Relaxed surfaces of NSc2WC2 (P63/mmc)

Miller indices refer to the conventional cell with roughly a = 3.1 Å, c = 15.8 Å. A slab's termination, or an adsorbate's site, needn't be the most stable one. Unless it was free, the lattice is the bulk crystal's, which may come from another functional.

A (10-10) slab (16 C, 8 N, 16 Sc and 8 W atoms), relaxed in r2SCAN:
48
Lattice="3.1243 0 0 0 15.8177 0 0 0 28.4286" pbc="T T F"
W 0 11.863 7.805
C 1.562 10.529 8.307
C 1.562 13.197 8.307
Sc 0 9.152 9.259
Sc 0 14.574 9.259
N 1.562 0.128 10.133
N 1.562 7.781 10.133
W 1.562 11.863 10.167
Sc 0 1.336 11.017
Sc 0 6.573 11.017
C 0 10.581 11.016
C 0 13.146 11.016
C 1.562 3.115 11.92
C 1.562 4.794 11.92
Sc 1.562 9.185 11.924
Sc 1.562 14.542 11.924
N 0 0.098 12.799
N 0 7.811 12.799
W 0 11.863 12.818
W 0 3.954 13.068
C 1.562 10.553 13.697
C 1.562 13.173 13.697
Sc 1.562 1.331 13.807
Sc 1.562 6.578 13.807
Sc 0 9.24 14.621
Sc 0 14.487 14.621
C 0 2.644 14.732
C 0 5.264 14.732
W 1.562 11.863 15.361
W 1.562 3.954 15.611
N 1.562 8.007 15.63
N 1.562 15.72 15.63
Sc 0 1.276 16.505
Sc 0 6.633 16.505
C 0 11.024 16.509
C 0 12.703 16.509
C 1.562 2.672 17.412
C 1.562 5.237 17.412
Sc 1.562 9.244 17.411
Sc 1.562 14.482 17.411
W 0 3.954 18.262
N 0 8.037 18.295
N 0 15.69 18.295
Sc 1.562 1.243 19.169
Sc 1.562 6.666 19.169
C 0 2.62 20.121
C 0 5.288 20.121
W 1.562 3.954 20.624

A (10-12) slab (20 C, 10 N, 20 Sc and 10 W atoms), relaxed in r2SCAN:
60
Lattice="3.1243 0 0 0 16.7178 0 0 0 27.7002" pbc="T T F"
Sc 1.562 14.027 7.562
W 0 11.071 7.71
C 1.562 9.716 7.769
Sc 0 8.067 8.293
N 0 14.906 8.575
N 1.562 6.579 8.658
C 1.562 12.171 8.718
C 1.562 1.849 9.024
Sc 0 5.126 9.137
C 1.562 3.29 9.413
Sc 1.562 16.001 9.922
W 1.562 10.352 10.021
Sc 0 13.171 10.065
W 0 2.03 10.23
C 0 8.868 10.419
Sc 1.562 7.285 10.848
N 0 5.691 11.182
N 1.562 14.161 11.238
C 0 0.207 11.276
C 0 11.225 11.284
Sc 1.562 4.225 11.772
C 0 2.637 12.21
Sc 0 15.058 12.55
W 1.562 1.1 12.589
W 0 9.468 12.568
Sc 1.562 12.27 12.594
C 1.562 7.992 12.989
Sc 0 6.402 13.391
C 1.562 10.355 13.82
N 1.562 4.856 13.85
N 0 13.214 13.85
C 1.562 16.074 13.88
Sc 0 3.309 14.309
C 1.562 1.719 14.712
W 0 0.243 15.132
W 1.562 8.612 15.111
Sc 1.562 14.159 15.106
Sc 0 11.371 15.151
C 0 7.075 15.49
Sc 1.562 5.486 15.928
C 0 9.504 16.424
C 0 15.204 16.416
N 0 4.02 16.518
N 1.562 12.268 16.462
Sc 1.562 2.426 16.852
C 0 0.843 17.282
W 0 7.681 17.47
Sc 0 13.258 17.635
W 1.562 16.077 17.679
Sc 1.562 10.428 17.778
C 1.562 6.421 18.287
Sc 0 4.586 18.563
C 1.562 7.862 18.677
N 1.562 3.132 19.042
C 1.562 14.258 18.982
N 0 11.523 19.125
Sc 0 1.644 19.407
C 1.562 16.713 19.931
W 0 15.358 19.991
Sc 1.562 12.402 20.138

A (10-11) slab (16 C, 8 N, 16 Sc and 8 W atoms), relaxed in r2SCAN with the first 20 atoms held:
48
Lattice="3.1243 0 0 1.5621 16.0475 0 0 0 27.3427" pbc="T T F"
C 1.562 11.848 11.656
W 1.562 2.529 11.892
Sc 3.124 7.86 11.889
Sc 1.562 15.808 12.333
N 1.562 6.427 12.559
Sc 3.124 13.094 12.784
Sc 3.124 4.994 13.228
W 1.562 10.325 13.225
C 1.562 1.006 13.461
C 1.562 3.445 13.878
C 3.124 8.953 13.906
N 1.562 14.223 13.892
C 3.124 11.392 14.323
W 3.124 2.073 14.559
Sc 1.562 7.404 14.556
Sc 3.124 15.351 15
N 3.124 5.971 15.226
Sc 1.562 12.638 15.451
Sc 1.562 4.538 15.895
W 3.124 9.869 15.892
Sc 3.124 14.045 7.558
W 1.562 11.195 8.164
N 1.562 15.17 8.443
C 3.124 9.816 8.475
C 3.124 12.399 9.002
Sc 1.562 8.321 9.231
Sc 1.562 0.294 9.606
N 3.124 6.797 9.863
Sc 1.562 13.562 10.14
Sc 1.562 5.486 10.492
C 3.124 1.836 10.642
W 3.124 10.784 10.565
C 3.124 3.546 10.971
N 3.124 14.834 11.123
C 1.562 9.378 11.213
C 3.124 0.514 16.137
C 3.124 3.023 16.559
N 3.124 13.764 16.56
C 1.562 8.623 16.694
C 1.562 10.069 17.096
W 1.562 1.626 17.185
Sc 3.124 6.877 17.251
Sc 1.562 14.822 17.609
N 1.562 5.561 17.905
Sc 3.124 4.089 18.549
C 1.562 0.001 18.829
C 1.562 2.61 19.246
W 3.124 1.182 19.517

A (1 1 -2 12) slab (44 C, 22 N, 44 Sc and 22 W atoms), relaxed in r2SCAN:
132
Lattice="5.4114 0 0 0 24.5276 0 0 0 25.0979" pbc="T T F"
C 0.873 1.953 7.444
C 4.539 14.217 7.444
Sc 1.776 4.512 7.545
N 2.58 6.447 7.542
Sc 3.43 8.424 7.55
C 4.255 10.627 7.467
Sc 3.635 16.776 7.545
N 2.831 18.711 7.542
Sc 1.982 20.688 7.55
C 1.157 22.891 7.467
W 0.192 0.213 7.723
W 5.22 12.477 7.723
C 3.764 0.597 8.339
C 1.648 12.861 8.339
N 0.09 5.068 8.488
N 5.322 17.332 8.488
Sc 4.632 3.112 8.561
Sc 0.933 7.183 8.607
C 1.737 9.296 8.578
Sc 0.78 15.376 8.561
Sc 4.478 19.447 8.607
C 3.675 21.56 8.578
W 2.721 11.168 8.66
W 2.691 23.432 8.66
N 2.77 3.889 9.323
N 2.642 16.153 9.323
Sc 3.646 5.99 9.432
Sc 1.766 18.254 9.432
Sc 1.863 1.902 9.532
C 4.491 8.065 9.485
Sc 3.548 14.166 9.532
C 0.921 20.329 9.485
W 5.392 10 9.594
C 4.454 12.065 9.576
W 0.019 22.264 9.594
C 0.958 24.328 9.576
N 0.024 2.719 10.454
Sc 0.926 4.806 10.55
N 5.387 14.983 10.454
Sc 4.485 17.07 10.55
Sc 4.542 0.66 10.608
C 1.821 6.869 10.602
W 2.737 8.854 10.576
C 1.779 10.812 10.568
Sc 0.869 12.923 10.608
C 3.591 19.133 10.602
W 2.675 21.118 10.576
C 3.632 23.075 10.568
N 2.733 1.533 11.486
Sc 3.636 3.593 11.525
W 5.393 7.658 11.537
C 4.525 9.654 11.526
N 2.678 13.797 11.486
Sc 1.776 15.857 11.525
W 0.018 19.921 11.537
C 0.887 21.917 11.526
C 4.534 5.667 11.567
Sc 3.595 11.743 11.587
C 0.878 17.931 11.567
Sc 1.816 24.006 11.587
N 0 0.325 12.549
Sc 0.922 2.398 12.508
W 2.745 6.457 12.549
C 1.822 8.433 12.521
N 0 12.589 12.549
Sc 4.489 14.661 12.508
W 2.666 18.72 12.549
C 3.59 20.697 12.521
C 1.822 4.481 12.577
Sc 0.922 10.516 12.59
C 3.59 16.744 12.577
Sc 4.489 22.779 12.59
Sc 3.595 1.171 13.511
C 4.534 7.247 13.531
Sc 1.816 13.435 13.511
C 0.878 19.51 13.531
C 4.525 3.26 13.572
W 5.393 5.256 13.561
Sc 3.636 9.321 13.573
N 2.733 11.38 13.612
C 0.887 15.524 13.572
W 0.018 17.519 13.561
Sc 1.776 21.584 13.573
N 2.678 23.644 13.612
C 1.779 2.102 14.53
W 2.737 4.059 14.522
C 1.821 6.045 14.495
Sc 0.926 8.107 14.548
Sc 4.542 12.254 14.49
C 3.632 14.365 14.53
W 2.675 16.323 14.522
C 3.591 18.308 14.495
Sc 4.485 20.371 14.548
Sc 0.869 24.517 14.49
N 0.024 10.194 14.644
N 5.387 22.458 14.644
C 4.454 0.849 15.522
W 5.392 2.913 15.503
C 0.958 13.112 15.522
W 0.019 15.177 15.503
C 4.491 4.848 15.613
Sc 1.863 11.011 15.566
C 0.921 17.112 15.613
Sc 3.548 23.275 15.566
Sc 3.646 6.923 15.666
Sc 1.766 19.187 15.666
N 2.77 9.024 15.775
N 2.642 21.288 15.775
W 2.721 1.745 16.438
W 2.691 14.009 16.438
C 1.737 3.618 16.52
Sc 0.933 5.73 16.491
Sc 4.632 9.802 16.537
C 3.675 15.881 16.52
Sc 4.478 17.994 16.491
Sc 0.78 22.065 16.537
N 0.09 7.845 16.61
N 5.322 20.109 16.61
C 1.648 0.053 16.759
C 3.764 12.317 16.759
W 5.22 0.436 17.374
W 0.192 12.7 17.374
Sc 3.43 4.489 17.548
Sc 1.982 16.753 17.548
C 4.255 2.286 17.631
N 2.58 6.466 17.556
Sc 1.776 8.401 17.553
C 1.157 14.55 17.631
N 2.831 18.73 17.556
Sc 3.635 20.665 17.553
C 0.873 10.96 17.654
C 4.539 23.224 17.654

A (10-14) slab (20 C, 10 N, 20 Sc and 10 W atoms), relaxed in r2SCAN:
60
Lattice="3.1243 0 0 0 19.166 0 0 0 26.7181" pbc="T T F"
C 0 1.758 7.926
Sc 0 18.227 8.383
C 0 3.09 8.622
Sc 1.562 4.969 8.848
N 0 6.472 8.781
Sc 1.562 8.049 8.818
C 0 9.739 8.779
N 0 16.289 9.015
W 1.562 1.688 9.142
W 1.562 11.111 9.071
Sc 0 14.308 9.645
C 1.562 18.833 9.735
C 0 11.931 10.255
Sc 1.562 16.741 10.465
N 1.562 4.966 10.982
N 1.562 14.602 11.032
Sc 0 6.593 11.062
C 1.562 8.24 11.075
W 0 9.774 11.083
W 0 0.205 11.226
C 1.562 1.773 11.214
Sc 0 3.414 11.187
Sc 1.562 12.522 11.853
C 0 17.347 12.014
C 1.562 10.303 12.526
Sc 0 15.194 12.69
Sc 1.562 5.073 13.298
C 0 6.701 13.306
W 1.562 8.245 13.284
C 0 0.242 13.412
Sc 1.562 1.87 13.421
N 0 3.471 13.359
N 0 13.054 13.359
W 1.562 17.864 13.434
Sc 0 10.915 14.028
C 1.562 15.806 14.192
C 0 8.762 14.704
Sc 1.562 13.587 14.865
Sc 0 3.528 15.531
C 1.562 5.17 15.504
W 0 6.738 15.492
W 0 16.335 15.635
C 1.562 17.869 15.644
Sc 0 0.349 15.656
N 1.562 1.976 15.736
N 1.562 11.507 15.686
Sc 1.562 9.368 16.253
C 0 14.178 16.463
C 1.562 7.276 16.983
Sc 0 11.801 17.073
W 1.562 5.254 17.577
W 1.562 14.998 17.648
N 0 9.82 17.704
N 0 0.47 17.937
Sc 1.562 1.974 17.87
C 0 16.37 17.939
Sc 1.562 18.059 17.9
C 0 3.852 18.097
Sc 0 7.882 18.335
C 0 5.185 18.792

A (20-23) slab (32 C, 16 N, 32 Sc and 16 W atoms), relaxed in r2SCAN with the first 39 atoms held:
96
Lattice="3.1243 0 0 1.5621 32.6602 0 0 0 27.5626" pbc="T T F"
W 1.562 26.14 11.595
C 1.562 19.229 11.684
N 1.562 5.643 11.923
C 3.124 24.717 12.161
W 3.124 17.807 12.25
C 1.562 0.166 12.379
Sc 3.124 4.161 12.473
Sc 1.562 15.011 12.464
N 1.562 29.97 12.578
Sc 3.124 12.27 12.692
Sc 1.562 23.12 12.682
C 3.124 27.114 12.776
W 1.562 9.474 12.905
C 1.562 2.563 12.994
N 3.124 21.637 13.233
C 3.124 8.051 13.472
W 3.124 1.141 13.561
C 3.124 16.16 13.69
Sc 1.562 20.154 13.784
Sc 3.124 31.005 13.774
N 1.562 13.304 13.888
Sc 1.562 6.454 13.993
Sc 1.562 28.263 14.002
C 3.124 10.448 14.086
W 3.124 25.468 14.216
C 3.124 18.557 14.305
N 3.124 4.971 14.543
C 1.562 24.045 14.782
W 1.562 17.134 14.871
C 1.562 32.154 15
Sc 1.562 3.488 15.094
Sc 3.124 14.339 15.085
N 3.124 29.298 15.199
Sc 1.562 11.597 15.312
Sc 3.124 22.448 15.303
C 1.562 26.442 15.397
W 3.124 8.801 15.526
C 3.124 1.891 15.615
N 1.562 20.965 15.854
Sc 3.124 13.668 7.563
W 1.562 10.788 7.94
C 3.124 9.405 8.134
N 1.562 14.716 8.541
Sc 1.562 7.83 8.772
C 3.124 11.92 8.876
Sc 1.562 29.628 8.883
W 3.124 26.701 9.226
N 3.124 6.323 9.284
C 1.562 25.342 9.424
Sc 1.562 4.943 9.845
Sc 3.124 15.774 9.797
C 3.124 1.648 9.877
N 3.124 30.579 9.85
Sc 1.562 12.978 10.103
Sc 3.124 23.775 10.091
C 3.124 3.102 10.249
C 1.562 27.854 10.159
W 3.124 10.191 10.307
N 1.562 22.3 10.576
C 1.562 8.736 10.826
C 1.562 17.158 11.005
W 1.562 1.859 11.083
Sc 1.562 31.737 11.113
N 3.124 14.145 11.185
Sc 3.124 20.9 11.153
Sc 3.124 7.192 11.392
Sc 3.124 28.928 11.431
C 1.562 11.165 11.495
W 1.562 0.468 16.162
C 1.562 7.491 16.223
C 1.562 15.45 16.314
Sc 1.562 30.336 16.344
Sc 3.124 19.439 16.378
N 3.124 12.627 16.51
Sc 3.124 5.717 16.629
C 1.562 8.904 16.742
W 1.562 24.758 16.687
Sc 3.124 27.525 16.672
C 1.562 17.904 16.936
N 1.562 4.324 17.189
W 3.124 16.464 17.454
C 3.124 23.535 17.542
Sc 1.562 13.595 17.641
C 3.124 31.417 17.612
Sc 3.124 2.835 17.683
Sc 1.562 21.688 17.942
C 3.124 24.994 17.888
N 1.562 28.691 17.929
C 1.562 1.272 18.34
N 3.124 20.336 18.481
W 1.562 32.569 18.537
Sc 3.124 29.643 18.893
C 3.124 14.715 18.963
Sc 1.562 18.809 19.004
C 3.124 17.284 19.582
W 1.562 15.834 19.741

A (10-14) slab (40 C, 20 N, 40 Sc and 20 W atoms), relaxed in r2SCAN:
120
Lattice="6.2486 0 0 0 19.166 0 0 0 26.7884" pbc="T T F"
Sc 0.085 10.855 7.595
C 4.689 16.334 8.058
C 6.215 8.591 8.231
Sc 4.696 13.933 8.338
N 4.83 11.649 8.72
C 1.589 5.174 8.837
C 4.669 5.187 8.834
C 4.687 17.65 8.752
C 1.568 17.69 8.848
Sc 0.006 0.445 8.925
Sc 3.12 0.416 8.936
N 1.565 1.902 8.855
N 4.686 1.901 8.856
Sc 3.125 3.463 8.885
Sc 0.001 3.561 8.914
N 1.475 11.297 8.861
W 6.228 6.849 9.089
W 3.117 6.416 9.152
W 3.025 16.35 9.212
W 0.103 16.353 9.212
Sc 4.734 9.53 9.739
C 0.056 14.321 9.678
C 3.079 14.297 9.661
Sc 1.518 9.46 9.784
Sc 3.076 12.139 10.193
Sc 0.037 12.195 10.33
C 1.532 7.265 10.421
C 4.7 7.299 10.411
N 0.001 0.421 11.069
N 3.124 0.416 11.071
Sc 4.693 2.047 11.145
N 3.141 9.995 11.066
N 6.229 9.999 11.134
Sc 1.554 2.054 11.161
C 3.124 3.658 11.171
C 6.247 3.685 11.166
W 1.597 5.189 11.19
W 4.645 5.187 11.188
W 1.566 14.762 11.168
W 4.692 14.784 11.225
C 3.166 16.368 11.202
C 6.212 16.375 11.206
Sc 4.689 18.035 11.222
Sc 1.562 18.075 11.275
Sc 3.128 7.91 11.927
C 1.584 12.749 11.89
C 4.672 12.752 11.889
Sc 6.241 7.91 12
C 3.119 5.7 12.637
C 6.247 5.707 12.625
Sc 1.569 10.632 12.632
Sc 4.682 10.634 12.615
Sc 3.13 0.516 13.371
Sc 6.24 0.516 13.373
C 1.558 2.149 13.425
C 4.686 2.133 13.396
W 3.133 3.666 13.415
W 6.234 3.674 13.418
N 1.562 8.471 13.394
N 4.686 8.471 13.394
W 3.139 13.267 13.37
W 6.24 13.275 13.374
C 1.567 14.792 13.363
C 4.687 14.808 13.392
Sc 3.133 16.425 13.416
Sc 6.242 16.425 13.418
N 1.562 18.054 13.394
N 4.686 18.054 13.394
Sc 1.556 6.31 14.156
Sc 4.691 6.308 14.173
C 0.005 11.242 14.152
C 3.126 11.235 14.164
Sc 3.132 9.031 14.788
C 1.54 4.192 14.898
C 4.701 4.189 14.899
Sc 6.245 9.032 14.862
Sc 1.563 18.032 15.514
C 3.161 0.566 15.582
C 6.207 0.573 15.587
W 1.558 2.18 15.62
W 4.681 2.158 15.564
W 1.528 11.752 15.598
W 4.728 11.755 15.6
C 0.001 13.283 15.617
C 3.126 13.256 15.622
Sc 1.57 14.887 15.628
Sc 4.68 14.894 15.643
Sc 4.684 18.072 15.567
N 3.144 6.943 15.655
N 6.232 6.946 15.723
N 0 16.525 15.717
N 3.124 16.52 15.719
C 4.672 9.643 16.377
C 1.593 9.676 16.368
Sc 3.087 4.747 16.458
Sc 0.049 4.803 16.595
Sc 4.639 7.412 17.049
Sc 1.606 7.482 17.005
C 0.045 2.644 17.127
C 3.069 2.621 17.11
W 0.099 0.591 17.576
W 3.021 0.588 17.577
W 0.007 10.525 17.636
W 3.145 10.092 17.699
N 1.649 5.644 17.927
Sc 3.124 13.38 17.875
Sc 6.248 13.479 17.903
N 1.559 15.039 17.933
N 4.687 15.041 17.933
Sc 0.004 16.525 17.852
Sc 3.118 16.496 17.863
C 1.556 18.418 17.941
C 1.536 11.767 17.951
C 4.704 11.754 17.955
C 4.686 18.458 18.036
N 4.543 5.293 18.068
Sc 4.677 3.009 18.45
C 3.158 8.351 18.557
C 4.684 0.608 18.73
Sc 3.04 6.086 19.193

A (10-13) slab (40 C, 20 N, 40 Sc and 20 W atoms), relaxed in r2SCAN:
120
Lattice="6.2486 0 0 1.5621 17.7789 0 0 0 26.9363" pbc="T T F"
N 6.248 0.115 7.644
C 1.562 11.446 8.161
C 4.687 11.476 8.185
C 1.556 3.501 8.287
C 4.692 3.5 8.288
W 3.097 12.838 8.29
W 6.275 12.839 8.288
Sc 3.126 9.79 8.429
Sc 6.247 9.79 8.431
Sc 1.562 16.07 8.415
N 1.562 8.238 8.585
N 4.686 8.242 8.585
Sc 4.687 15.766 8.56
Sc 1.439 1.013 8.776
Sc 4.809 1.012 8.777
C 1.561 4.89 8.826
C 4.687 4.891 8.823
Sc 3.124 6.76 8.827
Sc 6.249 6.756 8.832
C 1.562 13.807 9.365
C 4.686 13.772 9.434
W 3.124 3.544 9.5
W 6.248 3.59 9.517
N 3.174 16.577 9.69
N 6.199 16.578 9.691
C 3.124 1.598 10.247
C 6.249 1.6 10.299
W 1.564 11.778 10.474
W 4.684 11.784 10.464
C 3.121 10.262 10.654
C 6.252 10.263 10.656
Sc 1.561 8.64 10.841
Sc 4.687 8.64 10.84
Sc 3.116 14.576 10.895
Sc 6.257 14.575 10.895
N 3.125 7.014 10.951
N 6.248 7.018 10.956
Sc 4.686 17.359 11.221
Sc 1.565 5.498 11.331
Sc 4.683 5.499 11.332
Sc 1.562 17.356 11.278
C 3.125 3.859 11.536
C 6.248 3.857 11.545
W 1.564 2.282 11.695
W 4.684 2.285 11.694
C 3.116 12.473 11.835
C 6.256 12.472 11.835
N 1.562 15.338 12.232
N 4.686 15.327 12.246
C 1.564 0.349 12.683
C 4.685 0.346 12.685
W 3.131 10.549 12.866
W 6.241 10.551 12.869
C 1.561 9.038 13.067
C 4.688 9.032 13.066
Sc 3.124 7.402 13.227
Sc 6.249 7.399 13.231
Sc 1.558 13.301 13.291
Sc 4.69 13.307 13.284
N 1.562 5.801 13.468
N 4.686 5.801 13.468
Sc 3.128 16.08 13.645
Sc 3.124 4.203 13.706
Sc 6.249 4.2 13.709
Sc 6.245 16.074 13.652
C 1.563 2.564 13.869
C 4.685 2.571 13.87
W 3.131 1.051 14.067
W 6.242 1.053 14.07
C 1.56 11.253 14.253
C 4.688 11.256 14.251
N 3.124 14.043 14.704
N 6.249 14.054 14.69
C 1.57 16.908 15.101
C 4.679 16.91 15.101
W 1.56 9.32 15.241
W 4.689 9.318 15.242
C 3.125 7.745 15.391
C 6.248 7.743 15.4
Sc 1.559 6.104 15.605
Sc 4.69 6.104 15.605
Sc 3.125 12.025 15.659
Sc 6.249 12.022 15.716
N 3.125 4.584 15.981
N 6.248 4.589 15.986
Sc 1.57 14.805 16.041
Sc 4.678 14.806 16.041
Sc 1.563 2.962 16.095
Sc 4.686 2.962 16.096
C 3.121 1.34 16.281
C 6.252 1.34 16.282
W 3.122 17.603 16.462
W 6.251 17.597 16.472
C 3.124 10.002 16.638
C 6.249 10.004 16.69
N 1.512 12.804 17.246
N 4.736 12.803 17.245
W 3.124 8.013 17.419
W 6.249 8.058 17.437
C 6.249 15.609 17.502
C 3.124 15.574 17.572
Sc 3.124 4.846 18.105
Sc 6.249 4.843 18.11
C 1.563 6.712 18.11
C 4.686 6.712 18.113
Sc 1.686 10.59 18.161
Sc 4.564 10.59 18.16
N 1.562 3.364 18.351
N 4.687 3.36 18.351
Sc 6.248 13.615 18.377
Sc 3.126 1.812 18.505
Sc 6.247 1.812 18.507
Sc 3.125 13.312 18.521
C 1.568 8.101 18.65
C 4.681 8.102 18.648
W 1.589 16.543 18.647
W 4.66 16.542 18.648
C 4.686 0.127 18.751
C 1.562 0.157 18.775
N 3.125 11.487 19.292
